Relaxed surfaces of BaCaVP2O9 (P21/c)

Miller indices refer to the conventional cell with roughly a = 7.3 Å, b = 7.1 Å, c = 14.5 Å, beta = 101.4°. A slab's termination, or an adsorbate's site, needn't be the most stable one. Unless it was free, the lattice is the bulk crystal's, which may come from another functional.

A (10-2) slab (8 Ba, 8 Ca, 72 O, 16 P and 8 V atoms, net moment 8 μB), relaxed in r2SCAN+U with the first 56 atoms held:
112
Lattice="7.053 0 0 0 18.3813 0 0 0 26.8187" pbc="T T F"
O 5.543 5.666 9.659
O 5.036 14.857 9.659
O 1.264 5.78 9.906
O 2.262 14.971 9.906
P 1.581 1.636 10.017
P 1.946 10.826 10.017
Ca 3.391 4.549 10.088
P 5.103 7.092 10.126
Ca 0.136 13.739 10.088
P 5.477 16.283 10.126
O 5.496 3.047 10.225
O 5.083 12.238 10.225
O 1.418 3.153 10.261
O 2.109 12.344 10.261
V 6.943 4.454 10.361
V 3.636 13.645 10.361
O 0.423 0.774 10.535
O 2.943 1.168 10.511
O 3.104 9.965 10.535
O 0.583 10.359 10.511
O 6.221 7.913 10.749
O 4.358 17.103 10.749
O 3.867 6.863 10.96
O 6.713 16.054 10.96
O 6.841 4.738 11.946
O 3.739 13.929 11.946
Ba 1.655 7.864 12.033
Ba 1.871 17.055 12.033
Ba 5.182 1.103 12.286
Ba 5.398 10.294 12.286
O 3.314 4.229 12.372
O 0.212 13.42 12.372
O 0.34 2.104 13.359
O 3.186 11.294 13.359
O 2.695 1.055 13.569
O 0.832 10.245 13.569
O 6.47 7.799 13.808
O 3.949 8.193 13.783
O 4.11 16.99 13.808
O 6.63 17.384 13.783
V 3.417 4.513 13.958
V 0.11 13.704 13.958
O 4.944 5.814 14.057
O 1.97 5.92 14.093
O 5.635 15.005 14.057
O 1.557 15.111 14.093
P 1.576 1.875 14.192
Ca 6.917 4.418 14.231
P 1.95 11.066 14.192
Ca 3.662 13.609 14.231
P 5.107 7.331 14.301
P 5.472 16.522 14.301
O 4.791 3.187 14.412
O 5.789 12.378 14.412
O 2.017 3.301 14.659
O 1.51 12.492 14.659
O 3.347 8.814 6.711
O 0.18 18.005 6.711
Ba 5.141 5.651 7.023
Ba 5.439 14.841 7.023
O 0.347 6.779 7.695
O 3.179 15.97 7.695
O 2.745 5.811 7.948
O 0.782 15.002 7.948
O 4.162 3.339 8.138
O 6.418 12.53 8.139
O 6.645 3.685 8.175
O 3.935 12.876 8.174
V 3.388 9.174 8.263
V 0.138 18.365 8.263
O 5.614 1.295 8.364
O 4.965 10.486 8.364
O 1.583 1.342 8.471
O 1.944 10.533 8.471
P 1.58 6.551 8.563
P 1.946 15.741 8.563
P 5.489 2.811 8.662
Ca 6.936 9.119 8.678
P 5.09 12.001 8.662
Ca 3.644 18.31 8.678
O 4.808 7.831 8.769
O 5.771 17.021 8.769
O 1.973 7.981 9.047
O 1.554 17.171 9.047
O 5.499 0.987 15.271
O 5.081 10.177 15.271
O 1.282 1.136 15.549
O 2.245 10.327 15.55
Ca 0.117 9.038 15.641
Ca 3.409 18.23 15.641
P 1.963 6.157 15.657
P 1.564 15.347 15.657
P 5.107 2.416 15.755
O 5.11 7.625 15.847
P 5.473 11.607 15.755
O 5.47 16.815 15.847
O 2.088 7.672 15.954
O 1.439 16.863 15.954
O 3.118 5.282 16.144
V 3.665 8.984 16.056
O 0.409 14.473 16.145
V 6.915 18.174 16.055
O 0.635 5.628 16.18
O 2.892 14.818 16.18
O 6.271 3.156 16.371
O 4.308 12.347 16.37
O 3.874 2.188 16.623
O 6.706 11.379 16.623
Ba 1.614 3.316 17.295
Ba 1.912 12.507 17.296
O 6.873 0.153 17.608
O 3.706 9.344 17.608

A (10-2) slab with CO added as an adsorbate (8 Ba, 1 C, 8 Ca, 73 O, 16 P and 8 V atoms, net moment 8 μB), relaxed in r2SCAN+U with the first 32 atoms held:
114
Lattice="7.053 0 0 0 18.3813 0 0 0 26.8187" pbc="T T F"
O 3.347 8.814 6.711
O 0.18 18.005 6.711
Ba 5.141 5.651 7.023
Ba 5.439 14.841 7.023
O 0.347 6.779 7.695
O 3.179 15.97 7.695
O 2.745 5.811 7.948
O 0.782 15.002 7.948
O 4.162 3.339 8.138
O 6.418 12.53 8.139
O 6.645 3.685 8.175
O 3.935 12.876 8.174
V 3.388 9.174 8.263
V 0.138 18.365 8.263
O 5.614 1.295 8.364
O 4.965 10.486 8.364
O 1.583 1.342 8.471
O 1.944 10.533 8.471
P 1.58 6.551 8.563
P 1.946 15.741 8.563
P 5.489 2.811 8.662
Ca 6.936 9.119 8.678
P 5.09 12.001 8.662
Ca 3.644 18.31 8.678
O 4.808 7.831 8.769
O 5.771 17.021 8.769
O 1.973 7.981 9.047
O 1.554 17.171 9.047
O 5.543 5.666 9.659
O 5.036 14.857 9.659
O 1.264 5.78 9.907
O 2.262 14.971 9.907
P 1.57 1.629 10.016
P 1.957 10.82 10.016
Ca 3.347 4.51 10.09
P 5.097 7.1 10.131
Ca 0.18 13.701 10.088
P 5.482 16.291 10.132
O 5.495 3.022 10.227
O 5.084 12.213 10.227
O 1.415 3.145 10.28
O 2.112 12.336 10.279
V 6.953 4.434 10.36
V 3.626 13.624 10.359
O 2.94 1.175 10.533
O 0.586 10.367 10.533
O 0.414 0.793 10.573
O 3.112 9.983 10.573
O 6.219 7.923 10.746
O 4.359 17.114 10.745
O 3.86 6.856 10.949
O 6.718 16.048 10.951
O 6.827 4.716 11.947
O 3.753 13.908 11.945
Ba 1.683 7.914 12.019
Ba 1.843 17.108 12.018
Ba 5.192 1.143 12.298
Ba 5.387 10.327 12.296
O 3.355 4.223 12.413
O 0.175 13.418 12.41
O 0.309 2.148 13.402
O 3.218 11.34 13.399
O 2.678 1.103 13.604
O 0.849 10.295 13.599
O 3.948 8.26 13.657
O 6.634 17.453 13.671
O 6.463 7.867 13.773
O 4.117 17.058 13.776
V 3.429 4.586 13.991
O 4.928 5.897 14.004
V 0.099 13.779 13.987
O 5.652 15.088 14.004
O 1.965 6.006 14.057
O 1.563 15.199 14.061
P 1.551 1.921 14.219
P 1.976 11.112 14.214
Ca 6.841 4.515 14.265
P 5.075 7.419 14.253
Ca 3.74 13.706 14.26
P 5.502 16.609 14.257
O 4.776 3.283 14.581
O 5.806 12.474 14.575
O 1.995 3.357 14.671
O 1.532 12.549 14.668
O 5.508 1.055 15.349
O 5.072 10.248 15.347
O 1.271 1.196 15.59
P 1.948 6.241 15.617
Ca 0.113 9.097 15.626
O 2.253 10.392 15.588
P 1.579 15.428 15.622
Ca 3.411 18.293 15.629
O 5.053 7.698 15.795
O 5.523 16.883 15.8
P 5.102 2.468 15.884
O 2.083 7.755 15.919
P 5.479 11.661 15.879
O 1.444 16.941 15.928
O 3.104 5.369 16.111
O 0.616 5.728 16.146
V 3.648 9.057 16.108
O 0.425 14.553 16.114
V 6.929 18.241 16.102
O 2.909 14.911 16.151
O 6.258 3.191 16.531
O 4.322 12.386 16.523
O 3.863 2.198 16.731
O 6.716 11.393 16.728
Ba 1.629 3.41 17.327
Ba 1.9 12.589 17.308
O 6.887 0.142 17.67
O 3.685 9.354 17.67
C 0.673 1.615 19.954
O 0.243 0.924 20.729

A (10-2) slab with CO added as an adsorbate (8 Ba, 1 C, 8 Ca, 73 O, 16 P and 8 V atoms, net moment 8 μB), relaxed in r2SCAN+U with the first 32 atoms held:
114
Lattice="7.053 0 0 0 18.3813 0 0 0 26.8187" pbc="T T F"
O 3.347 8.814 6.711
O 0.18 18.005 6.711
Ba 5.141 5.651 7.023
Ba 5.439 14.841 7.023
O 0.347 6.779 7.695
O 3.179 15.97 7.695
O 2.745 5.811 7.948
O 0.782 15.002 7.948
O 4.162 3.339 8.138
O 6.418 12.53 8.139
O 6.645 3.685 8.175
O 3.935 12.876 8.174
V 3.388 9.174 8.263
V 0.138 18.365 8.263
O 5.614 1.295 8.364
O 4.965 10.486 8.364
O 1.583 1.342 8.471
O 1.944 10.533 8.471
P 1.58 6.551 8.563
P 1.946 15.741 8.563
P 5.489 2.811 8.662
Ca 6.936 9.119 8.678
P 5.09 12.001 8.662
Ca 3.644 18.31 8.678
O 4.808 7.831 8.769
O 5.771 17.021 8.769
O 1.973 7.981 9.047
O 1.554 17.171 9.047
O 5.543 5.666 9.659
O 5.036 14.857 9.659
O 1.264 5.78 9.907
O 2.262 14.971 9.907
P 1.57 1.629 10.016
P 1.957 10.82 10.016
Ca 3.345 4.511 10.084
P 5.094 7.1 10.132
Ca 0.18 13.7 10.088
P 5.482 16.291 10.131
O 5.495 3.022 10.227
O 5.084 12.213 10.227
O 1.414 3.145 10.279
O 2.112 12.336 10.279
V 6.953 4.434 10.359
V 3.626 13.624 10.36
O 2.94 1.176 10.533
O 0.587 10.366 10.533
O 0.415 0.793 10.573
O 3.113 9.985 10.574
O 4.36 17.114 10.745
O 6.214 7.923 10.751
O 3.855 6.852 10.945
O 6.719 16.047 10.95
O 6.828 4.716 11.946
O 3.753 13.908 11.946
Ba 1.685 7.921 12.022
Ba 1.844 17.105 12.016
Ba 5.194 1.14 12.294
Ba 5.394 10.335 12.305
O 3.346 4.222 12.406
O 0.176 13.415 12.412
O 0.311 2.15 13.4
O 3.225 11.344 13.416
O 2.68 1.106 13.6
O 3.959 8.264 13.63
O 0.859 10.296 13.605
O 6.636 17.452 13.661
O 6.47 7.863 13.79
O 4.12 17.058 13.773
V 3.427 4.586 13.981
O 4.925 5.896 13.991
V 0.099 13.777 13.989
O 5.654 15.089 14.007
O 1.964 6.003 14.064
O 1.561 15.199 14.061
P 1.553 1.922 14.215
P 5.073 7.419 14.241
P 1.98 11.113 14.226
Ca 6.841 4.521 14.261
Ca 3.739 13.708 14.263
P 5.508 16.611 14.255
O 4.775 3.284 14.57
O 5.804 12.473 14.575
O 1.996 3.359 14.67
O 1.532 12.551 14.676
O 5.511 1.06 15.346
O 5.075 10.247 15.365
O 1.276 1.202 15.589
P 1.955 6.241 15.624
O 2.257 10.397 15.603
P 1.579 15.434 15.621
Ca 3.417 18.288 15.624
Ca 0.116 9.101 15.661
O 5.02 7.683 15.785
O 5.528 16.891 15.797
P 5.105 2.474 15.876
O 2.098 7.754 15.916
P 5.476 11.668 15.885
O 1.444 16.947 15.925
O 3.103 5.36 16.12
V 3.649 9.059 16.119
O 0.425 14.56 16.118
V 6.933 18.25 16.109
O 0.621 5.735 16.162
O 2.91 14.919 16.151
O 6.263 3.203 16.515
O 4.313 12.393 16.52
O 3.87 2.209 16.729
O 6.712 11.419 16.739
Ba 1.631 3.395 17.309
Ba 1.894 12.606 17.315
O 6.895 0.169 17.67
O 3.708 9.33 17.686
C 6.651 7.94 18.108
O 6.335 7.278 18.96

A (10-2) slab with H2O added as an adsorbate (8 Ba, 8 Ca, 2 H, 73 O, 16 P and 8 V atoms, net moment 8 μB), relaxed in r2SCAN+U with the first 32 atoms held:
115
Lattice="7.053 0 0 0 18.3813 0 0 0 26.8187" pbc="T T F"
O 3.347 8.814 6.711
O 0.18 18.005 6.711
Ba 5.141 5.651 7.023
Ba 5.439 14.841 7.023
O 0.347 6.779 7.695
O 3.179 15.97 7.695
O 2.745 5.811 7.948
O 0.782 15.002 7.948
O 4.162 3.339 8.138
O 6.418 12.53 8.139
O 6.645 3.685 8.175
O 3.935 12.876 8.174
V 3.388 9.174 8.263
V 0.138 18.365 8.263
O 5.614 1.295 8.364
O 4.965 10.486 8.364
O 1.583 1.342 8.471
O 1.944 10.533 8.471
P 1.58 6.551 8.563
P 1.946 15.741 8.563
P 5.489 2.811 8.662
Ca 6.936 9.119 8.678
P 5.09 12.001 8.662
Ca 3.644 18.31 8.678
O 4.808 7.831 8.769
O 5.771 17.021 8.769
O 1.973 7.981 9.047
O 1.554 17.171 9.047
O 5.543 5.666 9.659
O 5.036 14.857 9.659
O 1.264 5.78 9.907
O 2.262 14.971 9.907
P 1.572 1.622 10.017
P 1.97 10.821 10.014
Ca 3.35 4.479 10.117
P 5.08 7.093 10.129
Ca 0.181 13.723 10.091
P 5.492 16.29 10.133
O 5.496 3.024 10.23
O 5.089 12.208 10.227
O 1.412 3.14 10.286
O 2.109 12.332 10.279
V 6.954 4.421 10.381
V 3.628 13.628 10.355
O 2.945 1.179 10.53
O 0.604 10.343 10.54
O 0.415 0.784 10.565
O 3.123 9.98 10.568
O 6.194 7.928 10.754
O 4.375 17.109 10.757
O 6.737 16.028 10.935
O 3.843 6.866 10.952
Ba 1.561 7.917 11.857
O 3.763 13.865 11.946
O 6.86 4.709 11.967
Ba 1.865 17.114 12.057
Ba 5.239 1.098 12.343
Ba 5.481 10.421 12.305
O 3.428 4.291 12.443
O 0.204 13.316 12.399
O 0.404 2.065 13.396
O 3.296 11.235 13.431
O 2.776 1.055 13.604
O 6.651 17.372 13.604
O 4.02 8.005 13.716
O 0.935 10.207 13.653
H 3.285 7.298 13.769
O 6.534 7.888 13.82
O 4.14 16.952 13.794
O 2.234 6.208 14.001
V 0.155 13.713 13.975
O 5.712 15.008 13.986
O 1.613 15.123 14.038
V 3.52 4.506 14.052
O 5.126 5.789 14.133
P 1.645 1.86 14.234
P 5.546 16.537 14.244
Ca 6.92 4.288 14.338
P 2.056 11.045 14.258
Ca 3.796 13.679 14.272
P 5.282 7.277 14.402
O 4.81 3.156 14.52
O 5.863 12.387 14.547
O 2.065 3.32 14.64
O 1.606 12.484 14.668
O 5.584 0.97 15.316
O 5.133 10.176 15.364
O 1.355 1.114 15.575
P 2.04 6.264 15.587
O 2.342 10.35 15.647
P 1.626 15.365 15.601
Ca 0.224 9.076 15.73
Ca 3.48 18.248 15.686
O 5.605 16.802 15.779
P 5.159 2.376 15.865
O 0.646 5.817 15.933
O 5.166 7.661 15.889
P 5.543 11.606 15.871
O 1.503 16.87 15.898
O 3.145 5.324 16.049
O 2.22 7.754 16.006
O 0.472 14.48 16.085
O 2.95 14.834 16.139
V 6.999 18.186 16.103
V 3.744 9.051 16.241
O 6.318 3.148 16.434
O 4.39 12.339 16.508
O 3.925 2.098 16.693
O 6.789 11.343 16.71
Ba 1.964 12.591 17.351
O 6.925 0.063 17.66
Ba 1.684 3.392 17.69
O 3.814 9.398 17.78
O 1.805 4.069 19.846
H 1.866 4.329 20.765

A (10-2) slab with H2O added as an adsorbate (8 Ba, 8 Ca, 2 H, 73 O, 16 P and 8 V atoms, net moment 8 μB), relaxed in r2SCAN+U with the first 32 atoms held:
115
Lattice="7.053 0 0 0 18.3813 0 0 0 26.8187" pbc="T T F"
O 3.347 8.814 6.711
O 0.18 18.005 6.711
Ba 5.141 5.651 7.023
Ba 5.439 14.841 7.023
O 0.347 6.779 7.695
O 3.179 15.97 7.695
O 2.745 5.811 7.948
O 0.782 15.002 7.948
O 4.162 3.339 8.138
O 6.418 12.53 8.139
O 6.645 3.685 8.175
O 3.935 12.876 8.174
V 3.388 9.174 8.263
V 0.138 18.365 8.263
O 5.614 1.295 8.364
O 4.965 10.486 8.364
O 1.583 1.342 8.471
O 1.944 10.533 8.471
P 1.58 6.551 8.563
P 1.946 15.741 8.563
P 5.489 2.811 8.662
Ca 6.936 9.119 8.678
P 5.09 12.001 8.662
Ca 3.644 18.31 8.678
O 4.808 7.831 8.769
O 5.771 17.021 8.769
O 1.973 7.981 9.047
O 1.554 17.171 9.047
O 5.543 5.666 9.659
O 5.036 14.857 9.659
O 1.264 5.78 9.907
O 2.262 14.971 9.907
P 1.569 1.63 10.016
P 1.957 10.82 10.015
Ca 3.347 4.511 10.093
P 5.097 7.1 10.131
Ca 0.181 13.7 10.083
P 5.48 16.292 10.132
O 5.495 3.022 10.227
O 5.084 12.213 10.227
O 1.415 3.146 10.279
O 2.112 12.336 10.278
V 6.953 4.434 10.362
V 3.626 13.624 10.358
O 2.939 1.175 10.535
O 0.586 10.367 10.532
O 0.413 0.795 10.574
O 3.113 9.984 10.572
O 6.218 7.924 10.745
O 4.355 17.115 10.742
O 3.859 6.854 10.949
O 6.714 16.053 10.956
O 6.828 4.71 11.949
O 3.753 13.909 11.944
Ba 1.684 7.912 12.017
Ba 1.845 17.113 12.013
Ba 5.187 1.159 12.304
Ba 5.388 10.321 12.29
O 3.358 4.209 12.417
O 0.181 13.415 12.402
O 0.309 2.146 13.417
O 3.219 11.341 13.392
O 2.672 1.095 13.622
O 0.851 10.294 13.594
O 3.949 8.257 13.651
O 6.642 17.455 13.699
O 6.464 7.868 13.763
O 4.119 17.062 13.757
V 3.432 4.578 13.994
O 4.932 5.894 13.996
O 1.962 6 14.042
V 0.102 13.776 13.979
O 5.651 15.086 13.987
O 1.563 15.197 14.057
P 1.547 1.917 14.24
P 5.077 7.416 14.245
P 1.978 11.112 14.208
P 5.496 16.603 14.248
Ca 6.849 4.509 14.276
Ca 3.74 13.7 14.255
O 4.786 3.278 14.58
O 5.809 12.475 14.568
O 2.001 3.348 14.689
O 1.534 12.549 14.662
O 5.509 1.043 15.343
O 5.076 10.249 15.339
O 1.257 1.18 15.605
P 1.951 6.25 15.6
Ca 0.114 9.091 15.618
O 2.258 10.395 15.582
P 1.578 15.423 15.618
Ca 3.408 18.297 15.63
O 5.058 7.698 15.787
O 5.5 16.867 15.793
P 5.115 2.462 15.884
O 2.09 7.765 15.892
P 5.483 11.661 15.872
O 1.439 16.935 15.928
O 3.114 5.387 16.091
O 0.621 5.748 16.139
V 3.653 9.057 16.097
O 0.423 14.548 16.109
O 2.908 14.908 16.148
V 6.912 18.216 16.075
O 6.282 3.174 16.521
O 4.326 12.387 16.516
O 3.878 2.194 16.73
O 6.719 11.395 16.723
Ba 1.905 12.578 17.3
Ba 1.664 3.453 17.373
O 6.824 0.059 17.662
O 3.686 9.353 17.659
H 0.579 0.929 18.836
O 1.148 1.563 19.341
H 1.633 1.025 19.972

A (10-2) slab with H2O added as an adsorbate (8 Ba, 8 Ca, 2 H, 73 O, 16 P and 8 V atoms, net moment 8 μB), relaxed in r2SCAN+U with the first 32 atoms held:
115
Lattice="7.053 0 0 0 18.3813 0 0 0 26.8187" pbc="T T F"
O 3.347 8.814 6.711
O 0.18 18.005 6.711
Ba 5.141 5.651 7.023
Ba 5.439 14.841 7.023
O 0.347 6.779 7.695
O 3.179 15.97 7.695
O 2.745 5.811 7.948
O 0.782 15.002 7.948
O 4.162 3.339 8.138
O 6.418 12.53 8.139
O 6.645 3.685 8.175
O 3.935 12.876 8.174
V 3.388 9.174 8.263
V 0.138 18.365 8.263
O 5.614 1.295 8.364
O 4.965 10.486 8.364
O 1.583 1.342 8.471
O 1.944 10.533 8.471
P 1.58 6.551 8.563
P 1.946 15.741 8.563
P 5.489 2.811 8.662
Ca 6.936 9.119 8.678
P 5.09 12.001 8.662
Ca 3.644 18.31 8.678
O 4.808 7.831 8.769
O 5.771 17.021 8.769
O 1.973 7.981 9.047
O 1.554 17.171 9.047
O 5.543 5.666 9.659
O 5.036 14.857 9.659
O 1.264 5.78 9.907
O 2.262 14.971 9.907
P 1.568 1.629 10.016
P 1.956 10.82 10.016
Ca 3.346 4.51 10.087
P 5.097 7.1 10.131
Ca 0.182 13.704 10.082
P 5.489 16.289 10.133
O 5.494 3.024 10.227
O 5.084 12.213 10.227
O 1.415 3.146 10.28
O 2.112 12.336 10.278
V 6.953 4.433 10.361
V 3.626 13.625 10.358
O 2.938 1.174 10.534
O 0.586 10.366 10.533
O 0.412 0.796 10.574
O 3.112 9.984 10.574
O 6.219 7.924 10.746
O 4.372 17.113 10.754
O 6.732 16.034 10.938
O 3.86 6.857 10.95
O 6.826 4.717 11.947
O 3.749 13.902 11.946
Ba 1.681 7.912 12.016
Ba 1.844 17.119 12.025
Ba 5.178 1.153 12.31
Ba 5.382 10.33 12.291
O 3.341 4.232 12.414
O 0.198 13.401 12.404
O 0.294 2.159 13.433
O 3.216 11.345 13.406
O 2.655 1.104 13.615
O 0.847 10.301 13.604
O 6.604 17.456 13.575
O 3.94 8.265 13.662
O 6.455 7.873 13.773
O 4.096 17.038 13.791
V 3.424 4.589 13.991
O 4.923 5.902 14.008
V 0.104 13.772 13.976
O 5.66 15.08 13.958
O 1.961 6.012 14.066
O 1.578 15.18 14.079
P 1.54 1.924 14.24
P 1.974 11.115 14.22
P 5.505 16.606 14.206
Ca 6.841 4.518 14.269
P 5.068 7.424 14.255
Ca 3.735 13.723 14.257
O 4.777 3.285 14.566
O 5.804 12.479 14.567
O 1.996 3.362 14.686
O 1.532 12.551 14.68
O 5.063 10.258 15.35
O 5.497 1.054 15.352
O 1.26 1.211 15.622
P 1.946 6.247 15.626
Ca 0.106 9.099 15.623
O 2.248 10.395 15.594
P 1.562 15.442 15.633
O 5.591 16.851 15.746
Ca 3.406 18.299 15.708
O 5.049 7.706 15.797
P 5.109 2.479 15.874
O 2.081 7.761 15.927
P 5.469 11.673 15.874
O 1.407 16.954 15.897
O 3.103 5.376 16.121
V 3.644 9.063 16.113
O 0.426 14.549 16.13
V 6.915 18.246 16.109
O 0.617 5.733 16.158
O 2.903 14.964 16.201
O 6.28 3.198 16.501
O 4.312 12.41 16.508
O 3.877 2.242 16.736
O 6.701 11.409 16.733
Ba 1.645 3.422 17.324
Ba 1.887 12.573 17.316
H 3.666 16.294 17.452
O 6.764 0.075 17.681
O 3.682 9.367 17.674
O 3.767 17.181 17.846
H 4.719 17.278 17.99

A (10-2) slab (8 Ba, 8 Ca, 72 O, 16 P and 8 V atoms, net moment 8 μB), relaxed in r2SCAN+U with the first 32 atoms held:
112
Lattice="7.053 0 0 0 18.3813 0 0 0 26.8187" pbc="T T F"
O 3.347 8.814 6.711
O 0.18 18.005 6.711
Ba 5.141 5.651 7.023
Ba 5.439 14.841 7.023
O 0.347 6.779 7.695
O 3.179 15.97 7.695
O 2.745 5.811 7.948
O 0.782 15.002 7.948
O 4.162 3.339 8.138
O 6.418 12.53 8.139
O 6.645 3.685 8.175
O 3.935 12.876 8.174
V 3.388 9.174 8.263
V 0.138 18.365 8.263
O 5.614 1.295 8.364
O 4.965 10.486 8.364
O 1.583 1.342 8.471
O 1.944 10.533 8.471
P 1.58 6.551 8.563
P 1.946 15.741 8.563
P 5.489 2.811 8.662
Ca 6.936 9.119 8.678
P 5.09 12.001 8.662
Ca 3.644 18.31 8.678
O 4.808 7.831 8.769
O 5.771 17.021 8.769
O 1.973 7.981 9.047
O 1.554 17.171 9.047
O 5.543 5.666 9.659
O 5.036 14.857 9.659
O 1.264 5.78 9.907
O 2.262 14.971 9.907
P 1.57 1.629 10.016
P 1.957 10.82 10.016
Ca 3.347 4.511 10.088
P 5.097 7.1 10.132
Ca 0.181 13.701 10.088
P 5.482 16.291 10.132
O 5.495 3.022 10.227
O 5.085 12.213 10.227
O 1.414 3.145 10.28
O 2.113 12.336 10.28
V 6.953 4.434 10.36
V 3.627 13.624 10.36
O 2.94 1.176 10.533
O 0.586 10.367 10.533
O 0.415 0.793 10.574
O 3.112 9.983 10.573
O 6.22 7.923 10.745
O 4.36 17.114 10.746
O 3.86 6.857 10.95
O 6.72 16.048 10.949
O 6.827 4.718 11.946
O 3.754 13.908 11.947
Ba 1.684 7.916 12.018
Ba 1.844 17.104 12.017
Ba 5.193 1.139 12.298
Ba 5.386 10.329 12.298
O 3.35 4.227 12.411
O 0.181 13.424 12.41
O 0.309 2.149 13.401
O 3.217 11.34 13.399
O 2.678 1.105 13.6
O 0.848 10.296 13.599
O 3.945 8.261 13.662
O 6.637 17.452 13.663
O 6.461 7.867 13.774
O 4.12 17.06 13.774
V 3.427 4.588 13.988
O 4.927 5.898 14.006
V 0.101 13.781 13.988
O 5.654 15.09 14.004
O 1.965 6.008 14.063
O 1.565 15.201 14.065
P 1.551 1.922 14.216
P 1.976 11.113 14.215
Ca 6.84 4.517 14.262
P 5.074 7.42 14.256
Ca 3.741 13.709 14.264
P 5.507 16.612 14.255
O 4.774 3.284 14.573
O 5.808 12.475 14.57
O 1.994 3.359 14.67
O 1.533 12.55 14.669
O 5.509 1.058 15.347
O 5.071 10.249 15.344
O 1.275 1.2 15.589
P 1.947 6.239 15.624
Ca 0.113 9.098 15.626
O 2.252 10.391 15.588
P 1.58 15.431 15.626
Ca 3.414 18.291 15.628
O 5.053 7.698 15.798
O 5.528 16.887 15.798
P 5.102 2.471 15.878
O 2.083 7.752 15.929
P 5.478 11.662 15.875
O 1.445 16.942 15.932
O 3.101 5.363 16.118
V 3.649 9.058 16.109
O 0.426 14.554 16.116
V 6.932 18.248 16.111
O 0.617 5.722 16.152
O 2.91 14.911 16.155
O 6.258 3.198 16.521
O 4.321 12.389 16.516
O 3.863 2.203 16.727
O 6.714 11.395 16.727
Ba 1.626 3.401 17.311
Ba 1.899 12.591 17.309
O 6.892 0.169 17.671
O 3.687 9.359 17.669
